Crystal record: Be3InPAs2 (P-6m2)

Be3InPAs2 was built from Zn3InPAs2 (P-6m2; itself a randomly generated crystal) by replacing Zn by Be.

How was it computed?
VASP relaxed the cell in PBE, with PBE PAW potentials (Be, P, As, In_d), a 450 eV cutoff, Gaussian smearing of 0.1 eV. A copy was also relaxed with the machine-learned potential PET-OMat-S.

Computing times, on virtual CPUs of a shared server
Method | k-points | One run
PBE (VASP) | 12×12×4 | 64 s on 1 CPU
PET-OMat-S | n/a | under 1 s on 1 CPU
One run is the wall time to compute the 7-atom cell from scratch, at fixed geometry with those k-points, plus any analysis of its bands, orbitals and charges, which differs between methods.

A machine-learned potential finds that this structure, once disturbed, distorts and gains at least 53 meV per atom. The density of states is a broadened average over interpolated bands, and can be 20% or more from the value at the Fermi level itself. The formation energy's elemental references include orthorhombic P.

What does the calculation predict?
Property | Method and value
Formation energy (eV/atom) | PBE gives −0.025, PET-OMat-S gives −0.044
Volume per atom (Å³) | PBE gives 17.35, PET-OMat-S gives 17.23
Density of states at E_F (states/eV per atom) | PBE gives 0.29

It has no band gap in PBE.

What is known of its stability?
At 0 K, PET-OMat-S finds it unstable, with imaginary vibration at the zone centre (down to 175i cm⁻¹).

Where are the atoms?
data_Be3InPAs2
_symmetry_space_group_name_H-M 'P-6m2'
_symmetry_Int_Tables_number 187
_cell_length_a 3.663
_cell_length_b 3.663
_cell_length_c 10.452
_cell_angle_alpha 90
_cell_angle_beta 90
_cell_angle_gamma 120
loop_
_atom_site_label
_atom_site_fract_x
_atom_site_fract_y
_atom_site_fract_z
P1 0.6667 0.3333 0.5
Be1 0.6667 0.3333 0.2938
Be2 0.3333 0.6667 0.5
As1 0.3333 0.6667 0.2071
In1 0 0 0